Relaxed structures: P63/mmc Ti2AlC(0001) on Immm LiC(112)

6 cells of Ti2AlC(0001) on 2 of LiC(112), with [1-210] along [1-10]; the film is strained by +0.0% and −2.9% in the plane and +0.9% along its normal. The learned potential PET-MAD placed the film on the substrate, for up to three pairs of terminations. DFT then relaxed up to 6 Å on each side of the interface, with the rest of the substrate held and the rest of the film rigid, and the same atoms of each slab alone.

The interface (12 Al, 52 C, 40 Li and 24 Ti atoms), relaxed in r2SCAN+rVV10:
128
Lattice="1.287 5.8591 0 -8.024 0 0 0 0 44.8" pbc="T T F"
C -4.04 3.183 6.745
C -0.028 3.183 6.745
Li -5.931 2.285 6.888
Li -1.919 2.285 6.888
Li -5.319 4.927 7.014
Li -1.307 4.927 7.014
C -3.246 4.074 7.112
C 0.766 4.074 7.112
C -6.416 0.654 8.499
C -2.404 0.654 8.499
Li -3.057 5.475 8.774
Li 0.955 5.475 8.774
Li -3.787 2.548 8.873
Li 0.225 2.548 8.873
C -5.72 1.489 9.111
C -1.708 1.489 9.111
C -3.561 3.975 10.551
C 0.451 3.975 10.551
Li -6.183 0.016 10.827
Li -2.171 0.016 10.827
Li -5.476 2.922 10.757
Li -1.464 2.922 10.757
C -6.813 4.838 11.035
C -2.801 4.838 11.035
C -5.961 1.436 12.49
C -1.949 1.436 12.49
Li -7.875 0.395 12.702
Li -3.863 0.395 12.702
Li -3.297 3.341 12.787
Li 0.715 3.341 12.787
C -5.211 2.299 12.998
C -1.199 2.299 12.998
C -3.075 4.754 14.444
C 0.936 4.754 14.444
Li -5.71 0.8 14.74
Li -1.698 0.8 14.74
Li -4.989 3.713 14.655
Li -0.977 3.713 14.655
C -6.337 5.618 14.952
C -2.325 5.618 14.952
C -5.489 2.213 16.397
C -1.477 2.213 16.397
Li -7.403 1.172 16.609
Li -3.391 1.172 16.609
Li -6.836 4.118 16.694
Li -2.824 4.118 16.694
C -4.738 3.077 16.906
C -0.726 3.077 16.906
C -6.615 5.532 18.351
C -2.603 5.532 18.351
Li -5.237 1.577 18.648
Li -1.225 1.577 18.648
Li -4.517 4.49 18.563
Li -0.505 4.49 18.563
C -7.151 0.536 18.859
C -3.139 0.536 18.859
C -4.986 3.016 20.267
C -0.987 3.03 20.305
Li -6.972 2.005 20.485
Li -2.867 1.957 20.483
Li -6.322 4.929 20.604
Li -2.407 4.861 20.631
C -4.311 3.835 20.929
C -0.261 3.89 20.852
C -3.405 0.351 22.24
C -7.407 0.556 22.243
Li -4.734 2.139 22.303
Li 0.01 5.396 22.334
C -6.647 1.473 22.645
C -2.711 1.307 22.664
Li -4.125 5.193 22.745
Li -0.753 2.434 22.776
Li -6.37 3.182 24.19
Li -2.838 2.625 24.284
Li -1.911 5.452 24.286
Li -7.394 0.528 24.39
C -0.276 3.374 24.955
C -3.726 4.367 25.07
C -5.084 4.639 25.134
C -1.07 2.299 25.287
Ti -6.825 4.841 26.484
Ti -5.244 0.083 26.62
Ti -2.241 1.117 26.615
Ti -1.806 3.97 26.572
Ti -7.511 2.057 26.687
Ti -4.588 3.026 26.65
C -0.621 0.711 27.797
C -5.766 1.71 27.819
C -2.881 2.68 27.812
C -0.005 3.66 27.849
C -2.232 5.627 27.764
C -5.126 4.638 27.85
Ti -6.959 0.403 28.949
Ti -4.051 1.379 28.947
Ti -0.533 5.302 28.922
Ti -1.169 2.365 28.979
Ti -6.3 3.349 28.961
Ti -3.403 4.322 28.955
Al -5.234 0.109 31.247
Al -2.345 1.086 31.247
Al -7.48 2.062 31.247
Al -4.59 3.039 31.247
Al -1.701 4.015 31.247
Al -6.836 4.992 31.247
Ti -6.945 0.423 33.508
Ti -4.056 1.4 33.508
Ti -1.167 2.376 33.508
Ti -6.301 3.353 33.508
Ti -3.412 4.329 33.508
Ti -0.523 5.306 33.508
C -0.632 0.743 34.666
C -5.767 1.72 34.666
C -2.878 2.696 34.666
C 0.012 3.673 34.666
C -5.123 4.649 34.666
C -2.234 5.626 34.666
Ti -5.233 0.088 35.839
Ti -2.344 1.065 35.839
Ti -7.478 2.041 35.839
Ti -4.589 3.018 35.839
Ti -1.7 3.994 35.839
Ti -6.835 4.971 35.839
Al -6.938 0.396 38.087
Al -4.048 1.372 38.087
Al -1.159 2.349 38.087
Al -6.294 3.325 38.087
Al -3.405 4.302 38.087
Al -0.516 5.278 38.087

The slab of Immm LiC(112) alone (40 C and 40 Li atoms), relaxed in r2SCAN+rVV10:
80
Lattice="1.287 5.8591 0 -8.024 0 0 0 0 32" pbc="T T F"
C -4.04 3.183 7.072
C -0.028 3.183 7.072
Li -5.931 2.285 7.216
Li -1.919 2.285 7.216
Li -5.319 4.927 7.341
Li -1.307 4.927 7.341
C -3.246 4.074 7.439
C 0.766 4.074 7.439
C -6.416 0.654 8.826
C -2.404 0.654 8.826
Li -3.057 5.475 9.102
Li 0.955 5.475 9.102
Li -3.787 2.548 9.201
Li 0.225 2.548 9.201
C -5.72 1.489 9.438
C -1.708 1.489 9.438
C -3.561 3.975 10.878
C 0.451 3.975 10.878
Li -5.476 2.922 11.084
Li -1.464 2.922 11.084
Li -6.183 0.016 11.154
Li -2.171 0.016 11.154
C -6.813 4.838 11.362
C -2.801 4.838 11.362
C -5.961 1.436 12.817
C -1.949 1.436 12.817
Li -7.875 0.395 13.029
Li -3.863 0.395 13.029
Li -3.297 3.341 13.114
Li 0.715 3.341 13.114
C -5.211 2.299 13.325
C -1.199 2.299 13.325
C -3.075 4.754 14.771
C 0.936 4.754 14.771
Li -4.989 3.713 14.983
Li -0.977 3.713 14.983
Li -5.71 0.8 15.068
Li -1.698 0.8 15.068
C -6.337 5.618 15.279
C -2.325 5.618 15.279
C -5.489 2.213 16.725
C -1.477 2.213 16.725
Li -7.403 1.172 16.936
Li -3.391 1.172 16.936
Li -6.836 4.118 17.021
Li -2.824 4.118 17.021
C -4.738 3.077 17.233
C -0.726 3.077 17.233
C -6.615 5.532 18.678
C -2.603 5.532 18.678
Li -4.517 4.49 18.89
Li -0.505 4.49 18.89
Li -5.237 1.577 18.975
Li -1.225 1.577 18.975
C -7.151 0.536 19.187
C -3.139 0.536 19.187
C -5.016 2.99 20.646
C -1.004 2.99 20.645
Li -6.929 1.953 20.847
Li -2.917 1.953 20.847
Li -6.358 4.905 20.93
Li -2.346 4.905 20.93
C -4.259 3.856 21.136
C -0.247 3.855 21.136
C -7.403 0.473 22.568
C -3.392 0.473 22.568
Li -4.034 5.274 22.796
Li -0.021 5.274 22.796
Li -4.764 2.353 22.912
Li -0.752 2.353 22.912
C -6.711 1.316 23.178
C -2.699 1.316 23.178
C -4.576 3.751 24.57
C -0.564 3.752 24.57
Li -6.5 2.884 24.652
Li -2.488 2.884 24.652
Li -5.898 5.551 24.796
Li -1.886 5.55 24.796
C -3.752 4.624 24.921
C 0.26 4.624 24.921

The strained slab of P63/mmc Ti2AlC(0001) alone (12 Al, 12 C and 24 Ti atoms), relaxed in r2SCAN+rVV10:
48
Lattice="1.287 5.8591 0 -8.024 0 0 0 0 25.6" pbc="T T F"
Ti -5.219 0.09 7.076
Ti -2.33 1.066 7.076
Ti -7.464 2.043 7.076
Ti -4.575 3.019 7.076
Ti -1.686 3.996 7.076
Ti -6.821 4.972 7.076
C -0.62 0.746 8.217
C -5.755 1.722 8.217
C -2.866 2.699 8.217
C 0.024 3.675 8.216
C -5.111 4.652 8.216
C -2.222 5.628 8.216
Ti -6.934 0.425 9.395
Ti -4.045 1.401 9.395
Ti -1.156 2.378 9.395
Ti -6.291 3.354 9.395
Ti -3.402 4.331 9.395
Ti -0.512 5.307 9.395
Al -5.218 0.122 11.68
Al -2.328 1.099 11.68
Al -7.463 2.075 11.68
Al -4.574 3.052 11.68
Al -1.685 4.028 11.68
Al -6.82 5.005 11.68
Ti -6.929 0.436 13.941
Ti -4.039 1.413 13.941
Ti -1.15 2.389 13.941
Ti -6.285 3.366 13.941
Ti -3.396 4.342 13.941
Ti -0.507 5.319 13.941
C -0.615 0.756 15.099
C -5.75 1.733 15.099
C -2.861 2.709 15.099
C 0.028 3.686 15.099
C -5.107 4.662 15.099
C -2.218 5.639 15.099
Ti -5.216 0.101 16.272
Ti -2.327 1.077 16.272
Ti -7.462 2.054 16.272
Ti -4.573 3.031 16.272
Ti -1.684 4.007 16.272
Ti -6.819 4.984 16.272
Al -6.921 0.409 18.519
Al -4.032 1.385 18.519
Al -1.143 2.362 18.519
Al -6.278 3.338 18.519
Al -3.389 4.315 18.519
Al -0.499 5.291 18.519
